Relaxed structures: I4/m Hf5Te4(110) on R-3 MgPdF6(11-20)

4 cells of Hf5Te4(110) on 3 of MgPdF6(11-20), with [1-13] along [1-102]; the film is strained by +2.5% and −2.5% in the plane and +0.4% along its normal. The learned potential PET-MAD placed the film on the substrate, for up to three pairs of terminations. DFT then relaxed up to 6 Å on each side of the interface, with the rest of the substrate held and the rest of the film rigid, and the same atoms of each slab alone.

The interface (144 F, 40 Hf, 24 Mg, 24 Pd and 32 Te atoms), relaxed in r2SCAN+rVV10:
264
Lattice="6.1698 7.1449 0 -9.7561 7.1449 0 0 0 48" pbc="T T F"
F -6.082 7.527 6.653
F -0.773 7.527 6.653
F 4.536 7.527 6.653
F -8.647 7.575 7.278
F -3.339 7.576 7.278
F 1.97 7.576 7.278
F -1.937 5.283 7.591
F 3.371 5.283 7.591
F -1.076 12.428 7.591
Pd -7.076 7.136 8.168
Pd -1.767 7.136 8.168
Pd 3.541 7.136 8.168
Mg -2.337 3.752 8.631
Mg 2.971 3.752 8.631
Mg -1.476 10.897 8.631
F -2.443 1.853 8.709
F -6.891 8.998 8.709
F -1.582 8.998 8.709
F -5.45 6.644 9.143
F -0.141 6.644 9.143
F 5.167 6.644 9.143
F -4.104 4.134 9.169
F 1.205 4.134 9.169
F -3.242 11.279 9.169
F -8.091 6.647 9.785
F -2.782 6.647 9.785
F 2.526 6.647 9.785
F 0.118 1.866 10.041
F -4.329 9.011 10.041
F 0.979 9.011 10.041
F -1.268 4.169 10.121
F -5.716 11.314 10.121
F -0.407 11.313 10.121
Mg -9.746 7.139 10.734
Mg -4.438 7.139 10.734
Mg 0.871 7.14 10.734
Pd 0.404 3.584 10.839
Pd -4.044 10.729 10.839
Pd 1.265 10.729 10.839
F -3.214 3.032 11.541
F 2.094 3.032 11.541
F -2.353 10.177 11.541
F -4.611 5.326 11.564
F 0.697 5.326 11.564
F -3.75 12.471 11.564
F -6.124 7.692 11.665
F -0.815 7.692 11.665
F 4.494 7.692 11.665
F -0.484 3.013 12.417
F -8.736 7.68 12.37
F -3.427 7.68 12.37
F 1.881 7.68 12.37
F -4.932 10.158 12.417
F 0.377 10.158 12.417
F -7.311 5.388 12.476
F -2.002 5.388 12.476
F 3.306 5.388 12.476
Mg -2.224 3.573 13.223
Mg 3.085 3.572 13.223
Pd -7.102 7.145 13.223
Pd -1.793 7.145 13.223
Pd 3.515 7.145 13.223
Mg -1.362 10.717 13.223
F -5.456 6.611 14.043
F -0.147 6.611 14.043
F 5.162 6.611 14.043
F -6.88 8.899 13.959
F -1.571 8.899 13.959
F 3.738 8.899 13.959
F -3.905 4.12 14.097
F 1.403 4.12 14.097
F -3.044 11.265 14.097
F -1.216 4.106 14.832
F -8.075 6.597 14.779
F -2.766 6.597 14.779
F 2.543 6.597 14.779
F -5.663 11.251 14.832
F -0.354 11.251 14.832
F 0.209 1.818 14.917
F -4.239 8.963 14.917
F 1.07 8.963 14.917
Mg 0 0 15.653
Pd -4.878 3.572 15.653
Pd 0.431 3.573 15.653
Mg -4.447 7.145 15.653
Mg 0.861 7.145 15.653
Pd -4.017 10.717 15.653
F -4.656 5.327 16.388
F 0.653 5.327 16.388
F -3.795 12.472 16.388
F -3.232 3.039 16.473
F 2.077 3.039 16.473
F -6.129 7.693 16.526
F -0.82 7.693 16.526
F 4.488 7.693 16.526
F -2.371 10.184 16.473
F -0.542 3.025 17.209
F -4.99 10.169 17.209
F 0.319 10.169 17.209
F -7.324 5.391 17.346
F -2.015 5.391 17.346
F 3.293 5.391 17.346
F -8.748 7.679 17.262
F -3.439 7.679 17.262
F 1.869 7.679 17.262
Mg -2.224 3.573 18.082
Mg 3.085 3.572 18.082
Pd -7.102 7.145 18.082
Pd -1.793 7.145 18.082
Pd 3.515 7.145 18.082
Mg -1.362 10.717 18.082
F -6.88 8.899 18.818
F -1.571 8.899 18.818
F 3.738 8.899 18.818
F -5.456 6.611 18.902
F -0.147 6.611 18.902
F 5.162 6.611 18.902
F -3.905 4.12 18.956
F 1.403 4.121 18.956
F -3.044 11.265 18.956
F -8.075 6.597 19.638
F -2.766 6.597 19.638
F 2.543 6.597 19.638
F -1.216 4.106 19.691
F -5.663 11.251 19.691
F -0.354 11.251 19.691
F 0.209 1.818 19.776
F -4.239 8.963 19.776
F 1.07 8.963 19.776
Mg 0 0 20.512
Pd -4.878 3.572 20.512
Pd 0.431 3.573 20.512
Mg -4.447 7.145 20.512
Mg 0.861 7.145 20.512
Pd -4.017 10.717 20.512
F -4.729 5.34 21.207
F -3.18 3.074 21.264
F 0.647 5.313 21.274
F -3.824 12.483 21.265
F 2.067 3.044 21.352
F -6.204 7.69 21.425
F 4.499 7.701 21.418
F -2.355 10.241 21.402
F -0.789 7.61 21.483
F -0.516 2.949 22.05
F -3.551 7.666 22.116
F 1.846 7.745 22.077
F 0.392 10.078 22.07
F 3.191 5.426 22.152
F -8.817 7.774 22.185
F -4.947 10.252 22.325
F -1.34 12.601 22.341
Mg -2.119 3.593 22.936
Pd 3.434 7.165 22.917
Mg -1.108 10.803 22.946
Pd -7.194 7.23 23.016
Mg 2.773 3.689 23.055
Pd -1.885 7.542 23.114
F -3.83 4.426 23.273
F -1.134 5.127 23.425
F 3.665 8.914 23.669
F -5.571 6.608 23.826
F 5.057 6.66 23.849
F -6.866 8.981 23.758
F -2.389 9.936 24.006
F 1.246 4.082 24.107
Pd -4.119 10.814 24.14
F -0.257 7.499 24.203
F 2.29 6.662 24.356
Mg 0.363 5.709 24.507
F -5.882 11.531 24.49
F -0.014 11.053 24.568
F -8.164 6.779 24.671
F -2.998 7.39 24.78
Pd -4.268 3.805 25.017
F -2.326 3.624 25.279
Mg -4.61 6.732 25.431
Mg -3.754 13.691 25.506
F -3.4 11.795 25.717
F -0.36 5.115 26.258
F -0.134 1.083 26.41
Pd -0.313 3.116 26.403
F -5.793 8.084 26.386
F 0.692 8.513 26.528
F -5.963 5.577 26.608
F 2.046 5.804 26.591
F 4.67 6.039 27.033
F 3.315 8.546 26.979
F -6.106 10.787 26.991
F -4.453 3.619 27.102
F -3.662 6.116 27.103
F -3.889 9.404 27.34
Hf 1.772 8.883 28.026
Hf 3.138 5.372 28.052
Hf -5.64 9.113 28.057
Hf -5.044 5.328 28.343
Te 1.137 3.087 28.609
Te -7.601 6.787 28.78
Te -0.802 10.259 28.803
Te 0.24 6.583 28.859
Te -2.673 4.01 29.53
Te -3.555 7.614 29.648
Te 4.369 7.639 29.609
Te -4.382 11.283 29.671
Hf 0.817 1.22 30.828
Hf -0.024 4.556 30.841
Hf -0.95 8.244 30.866
Hf -1.819 11.911 30.88
Hf 2.865 3.516 31.283
Hf 1.947 7.023 31.293
Hf -6.02 7.112 31.303
Hf 1.03 10.619 31.268
Hf -2.219 2.302 31.786
Hf -3.126 5.801 31.775
Hf 4.861 5.912 31.819
Hf -4.018 9.443 31.795
Te 0.324 2.871 33.132
Te -0.569 6.419 33.05
Te -8.534 6.493 33.08
Te -1.47 10.029 33.062
Hf -6.028 5.167 33.763
Hf 1.935 5.167 33.763
Hf -6.924 8.739 33.763
Hf 1.039 8.739 33.763
Te -3.395 3.91 33.857
Te -4.291 7.482 33.857
Te 3.672 7.482 33.857
Te -5.188 11.055 33.857
Te 0.625 4.848 36.332
Te -8.235 8.421 36.332
Te -0.272 8.421 36.332
Te -1.168 11.993 36.332
Hf -4.706 3.598 36.432
Hf -5.602 7.17 36.432
Hf 2.361 7.17 36.432
Hf -6.499 10.742 36.432
Te -2.183 2.329 37.117
Te -3.08 5.901 37.117
Te 4.883 5.901 37.117
Te -3.977 9.473 37.117
Hf 0.364 2.89 38.453
Hf -8.496 6.463 38.453
Hf -0.533 6.463 38.453
Hf -1.429 10.035 38.453
Hf -5.592 5.277 38.813
Hf 2.371 5.277 38.813
Hf -6.488 8.85 38.813
Hf 1.475 8.85 38.813
Hf -2.687 4.094 39.355
Hf -3.584 7.666 39.355
Hf 4.379 7.666 39.355
Hf -4.481 11.239 39.355
Te 0.694 1.072 40.725
Te -0.203 4.645 40.725
Te -1.099 8.217 40.725
Te -1.996 11.79 40.725
Hf 2.354 3.378 41.013
Hf -6.506 6.95 41.013
Hf 1.457 6.95 41.013
Hf 0.561 10.523 41.013
Te -3.951 5.682 41.441
Te 4.012 5.682 41.441
Te -4.848 9.255 41.441
Te 3.115 9.255 41.441

The strained slab of I4/m Hf5Te4(110) alone (40 Hf and 32 Te atoms), relaxed in r2SCAN+rVV10:
72
Lattice="6.1698 7.1449 0 -9.7561 7.1449 0 0 0 25.92" pbc="T T F"
Te 1.173 3.071 6.621
Te -7.688 6.644 6.622
Te 0.275 6.644 6.622
Te -0.62 10.217 6.622
Hf -5.129 5.375 7.036
Hf 2.834 5.375 7.036
Hf -6.025 8.946 7.036
Hf 1.938 8.946 7.036
Te -2.583 4.103 7.352
Te -3.478 7.676 7.352
Te 4.484 7.676 7.352
Te -4.376 11.248 7.352
Hf 0.785 1.091 8.714
Hf -0.112 4.663 8.714
Hf -1.009 8.236 8.714
Hf -1.905 11.808 8.714
Hf 2.842 3.479 9.241
Hf -6.017 7.052 9.241
Hf 1.946 7.052 9.241
Hf 1.049 10.625 9.241
Hf -2.189 2.299 9.611
Hf -3.085 5.871 9.611
Hf 4.878 5.871 9.611
Hf -3.982 9.443 9.611
Te 0.33 2.873 10.938
Te -8.529 6.445 10.938
Te -0.566 6.445 10.938
Te -1.463 10.018 10.938
Hf -6.011 5.165 11.63
Hf 1.952 5.165 11.63
Hf -6.908 8.737 11.63
Hf 1.055 8.737 11.63
Te -3.378 3.908 11.725
Te -4.274 7.48 11.725
Te 3.688 7.48 11.725
Te -5.171 11.053 11.725
Te 0.642 4.846 14.2
Te -8.218 8.418 14.2
Te -0.255 8.418 14.2
Te -1.151 11.991 14.2
Hf -4.689 3.595 14.3
Hf -5.586 7.168 14.3
Hf 2.377 7.168 14.3
Hf -6.482 10.74 14.3
Te -2.167 2.326 14.985
Te -3.063 5.899 14.985
Te 4.899 5.899 14.985
Te -3.96 9.471 14.985
Hf 0.38 2.888 16.321
Hf -8.479 6.46 16.321
Hf -0.516 6.46 16.321
Hf -1.413 10.033 16.321
Hf -5.575 5.275 16.681
Hf 2.388 5.275 16.681
Hf -6.472 8.847 16.681
Hf 1.491 8.847 16.681
Hf -2.671 4.091 17.222
Hf -3.567 7.664 17.222
Hf 4.396 7.664 17.222
Hf -4.464 11.236 17.222
Te 0.71 1.07 18.593
Te -0.186 4.642 18.593
Te -1.083 8.215 18.593
Te -1.979 11.787 18.593
Hf 2.37 3.376 18.881
Hf -6.489 6.948 18.881
Hf 1.474 6.948 18.881
Hf 0.577 10.52 18.881
Te -3.935 5.68 19.309
Te 4.028 5.68 19.309
Te -4.831 9.252 19.309
Te 3.132 9.252 19.309
